Relaxed surfaces of NdIn3Al8Sb12 (P1)

Miller indices refer to the conventional cell with roughly a = 9.9 Å, b = 7.6 Å, c = 9.9 Å, alpha = 97.6°, beta = 95.8°, gamma = 82.4°. A slab's termination, or an adsorbate's site, needn't be the most stable one. Unless it was free, the lattice is the bulk crystal's, which may come from another functional.

A (101) slab (16 Al, 6 In, 2 Nd and 24 Sb atoms), relaxed in r2SCAN with the first 16 atoms held:
48
Lattice="7.7709 0 0 2.6745 14.5944 0 0 0 26.8719" pbc="T T F"
Sb 5.164 4.34 12.207
Sb 2.646 11.789 12.208
In 7.764 0.009 12.292
Sb 2.66 0.937 12.348
Al 2.601 3.617 12.319
Nd 5.215 7.379 12.297
Sb 8.122 8.315 12.338
Al 7.874 10.978 12.322
Sb 1.403 4.626 14.53
Al 6.541 14.584 14.523
In 6.504 3.623 14.618
Al 9.105 7.31 14.614
In 3.937 10.971 14.623
Sb 6.642 11.884 14.557
Sb 6.408 0.8 14.669
Sb 3.822 8.158 14.883
Sb 5.448 4.471 7.623
Sb 2.876 11.845 7.606
Sb 2.702 0.671 7.709
Sb 7.92 7.971 7.662
Al 5.561 7.014 8.335
In 2.989 3.372 8.427
In 8.21 10.675 8.407
Al 3.019 14.33 8.451
Sb 3.775 8.307 9.718
Al 3.907 10.998 9.936
Sb 6.368 0.952 9.995
Al 6.469 3.641 9.966
Al 9.061 7.314 10.002
Al 3.811 0.018 10.066
Sb 1.219 4.608 10.225
Sb 6.447 11.904 10.227
Sb 2.474 0.949 16.578
Sb 7.684 8.283 16.707
Al 2.556 3.642 16.765
Al 7.706 0.037 16.888
Sb 5.111 4.623 16.917
Al 7.758 11.011 16.86
Sb 2.536 11.928 16.924
Al 5.17 7.346 17.054
Al 6.887 3.362 18.439
In 1.742 7.061 18.479
Al 4.277 10.673 18.482
Sb 1.475 4.316 19.137
Sb 6.548 11.813 19.098
Sb 6.708 0.874 19.224
Nd 3.667 0.253 19.28
Sb 4.147 8.194 19.398

A (-411) slab (40 Al, 15 In, 5 Nd and 60 Sb atoms), relaxed in r2SCAN with the first 24 atoms held:
120
Lattice="13.491 0 0 -4.5346 25.4185 0 0 0 24.8348" pbc="T T F"
Sb 1.888 11.839 12.234
Sb 4.731 1.369 12.262
In 8.402 7.204 12.328
Al 2.46 9.269 12.323
Al 3.892 13.557 12.345
Sb 9.21 14.072 12.287
Nd 5.32 17.855 12.318
Al 12.883 0.919 12.405
Al 6.889 3.019 12.437
Sb 12.094 3.461 12.36
In 0.879 5.136 12.381
Sb 6.048 5.589 12.391
Sb 0.146 7.888 12.398
Al 9.834 11.441 12.361
Al -2.166 15.778 12.388
Sb 2.872 16.03 12.368
Sb -2.988 18.335 12.368
In -0.598 19.896 12.377
Sb 4.51 20.794 12.408
Al 6.862 22.056 12.372
Al 0.888 24.174 12.4
Sb 6.267 24.663 12.4
Sb 7.621 9.949 12.485
Sb -1.29 22.65 12.601
Sb -1.069 22.424 7.335
Nd 7.138 2.885 7.569
Sb 1.635 11.972 7.605
Sb 8.914 13.973 7.638
Sb 11.773 3.506 7.735
Sb 7.595 9.867 7.661
Sb 2.829 16.161 7.728
Sb -2.945 18.606 7.735
Sb 4.316 20.64 7.707
Sb 6.04 24.756 7.693
Sb 4.505 1.315 7.751
Sb 6.153 5.747 7.837
Sb -0.057 7.97 7.758
In 0.41 5.268 8.44
In -2.631 15.875 8.411
In 4.93 17.946 8.362
Al -0.816 20.046 8.412
Al 0.509 24.238 8.361
Al 12.414 1.07 8.546
Al 8.068 7.41 8.508
Al 1.988 9.489 8.505
Al 9.473 11.529 8.484
Al 3.45 13.697 8.501
Al 6.293 22.213 8.482
Sb 7.136 17.128 9.918
Nd -2.769 23.046 9.881
Al 3.268 1.93 10.041
In 0.197 12.488 10.028
Al 7.755 14.518 10
Al 9.175 18.85 10.04
Al 10.658 3.999 10.139
Sb 2.555 4.521 10.11
Al 4.743 6.086 10.064
Sb 10.064 6.65 10.079
Al -1.284 8.301 10.13
Sb 3.892 8.648 10.138
In 6.152 10.385 10.081
Al 1.621 16.672 10.076
Sb 1.057 19.325 10.127
Al 3.142 21.058 10.099
Sb 8.159 21.352 10.133
Sb 0.917 0.573 10.202
Sb 11.35 10.852 10.213
Sb 5.435 13.148 10.165
Sb -0.615 15.219 10.248
Sb 2.314 23.604 10.188
In 4.648 25.26 10.153
Sb 8.404 2.571 10.302
Sb 4.019 8.753 14.488
Sb 5.36 12.971 14.531
Sb 8.483 21.51 14.482
Sb 0.873 0.31 14.576
Sb 8.419 2.563 14.604
Al 10.697 4.041 14.594
Sb 10.013 6.618 14.566
Al -1.357 8.232 14.615
Sb 11.26 10.798 14.571
Sb -0.733 15.492 14.634
Sb 1.062 19.373 14.623
Sb 2.337 23.652 14.621
In 3.24 1.915 14.656
Sb 2.486 4.667 14.688
Al 4.736 6.169 14.683
Al 6.165 10.387 14.706
In 7.704 14.582 14.682
Al 1.642 16.753 14.667
Al 9.174 18.908 14.692
Al 3.128 21.081 14.694
Al -2.851 23.146 14.734
In 4.698 25.254 14.734
Nd 0.266 12.593 14.79
Sb 6.989 17.345 14.848
Al 0.415 5.277 16.197
Al 12.464 1.045 16.268
Al 6.453 3.127 16.292
Al 9.402 11.646 16.262
Al 3.567 13.702 16.327
Al -2.674 15.997 16.321
Al 4.881 17.987 16.269
In -1.04 20.153 16.327
In 6.48 22.222 16.334
Al 0.408 24.391 16.275
In 2.054 9.472 16.373
Sb 11.986 3.585 16.914
Sb 2.988 16.233 16.941
Sb 5.979 5.618 16.97
Sb -0.138 7.757 16.973
Sb 7.414 10.114 17.04
Sb 4.353 20.491 17.015
Sb 4.595 1.442 17.138
Sb 9.094 14.135 17.137
Sb -3.177 18.483 17.089
Sb -1.581 22.821 17.088
Nd 8.534 7.266 17.16
Sb 6.051 24.867 17.231
Sb 1.835 12.068 17.434

A (100) slab (16 Al, 6 In, 2 Nd and 24 Sb atoms), relaxed in r2SCAN with the first 26 atoms held:
48
Lattice="7.7709 0 0 1.3388 9.9508 0 0 0 35.0278" pbc="T T F"
Sb 3.792 8.596 12.302
In 6.504 1.862 12.681
Sb 1.403 2.657 13.299
Nd 5.215 6.195 13.532
Sb 8.122 6.853 14.198
Al 2.591 0.456 14.278
Sb 5.148 0.983 15.037
Al 1.335 4.569 15.185
Sb 3.822 5.008 15.958
Al 7.874 8.818 15.996
Sb 2.646 9.49 16.464
Al 5.208 2.965 16.878
Sb 7.729 3.793 17.348
In 3.937 7.248 17.68
Sb 6.642 7.963 18.252
In 1.328 1.547 18.438
Sb 3.996 2.189 19.111
Al 7.833 5.734 19.212
Sb 2.589 6.346 20.017
Al 5.202 0.015 20.062
Sb 7.743 0.511 20.719
Al 3.937 4.174 20.911
Sb 6.5 4.78 21.32
Al 2.672 8.409 21.763
Sb 5.128 9.35 22.222
In 7.839 2.616 22.601
Sb 5.521 7.379 8.093
In 2.771 7.294 8.55
Sb 2.826 1.648 8.835
In 0.611 0.008 9.029
Al 6.414 5.559 9.733
Al 5.128 9.325 10.009
Sb 1.273 5.523 10.156
Al 2.542 3.268 10.936
Sb 7.637 9.69 10.876
Sb 5.118 3.984 11.35
Al 1.311 7.648 11.888
Sb 2.725 3.519 23.131
Nd 6.514 6.917 23.631
Al 3.695 1.28 24.128
Sb 1.777 7.508 24.189
Sb 6.295 1.617 24.814
Al 2.975 5.198 25.214
Al 1.875 9.919 25.277
Al 6.943 3.845 26.064
Sb 5.336 5.864 26.275
Sb 2.515 1.074 26.566
Sb 1.599 3.774 27.093

A (001) slab (16 Al, 6 In, 2 Nd and 24 Sb atoms), relaxed in r2SCAN with the first 26 atoms held:
48
Lattice="7.7709 0 0 1.3357 9.9482 0 0 0 35.0598" pbc="T T F"
Nd 3.876 3.875 12.371
Sb 7.686 0.405 12.712
Al 6.494 9.504 13.261
Sb 2.484 6.204 13.738
Al 7.767 5.4 14.117
Sb 3.825 1.585 14.372
Al 1.263 1.131 14.945
Sb 6.39 7.498 15.055
Al 3.869 6.967 15.845
Sb 7.835 3.374 15.881
In 5.165 2.698 16.627
Sb 2.657 9.134 16.788
In 7.76 8.415 17.378
Sb 3.809 4.981 17.682
Al 1.252 4.184 18.149
Sb 5.069 0.662 18.583
Al 3.864 9.918 19.028
Sb 7.739 6.294 19.23
Sb 1.115 2.077 19.806
Al 5.196 5.776 19.865
Al 6.429 1.548 20.709
Sb 3.965 7.961 20.887
In 1.26 7.336 21.557
Sb 5.445 3.835 21.687
Nd 2.537 3.121 22.293
Sb 7.682 9.598 22.634
Sb 5.236 4.977 8.182
Sb 6.073 2.239 8.582
Sb 1.36 7.328 9.021
Al 2.786 5.115 9.103
Al 4.063 1.089 9.767
Sb 2.073 2.731 9.938
Al 6.739 6.484 9.91
Al 7.424 2.385 10.912
Sb 5.33 8.649 10.953
In 2.539 8.06 11.518
Sb 6.754 4.738 11.889
Al 5.16 8.703 23.126
Sb 1.111 5.446 23.72
Al 6.401 4.483 24.086
Sb 2.361 0.756 24.155
Sb 5.063 6.663 24.936
Al 7.62 0.4 24.989
Al 2.447 6.889 25.404
In 4.451 1.115 25.991
Sb 6.699 2.732 26.075
In 6.592 8.405 26.556
Sb 1.542 8.616 27.109
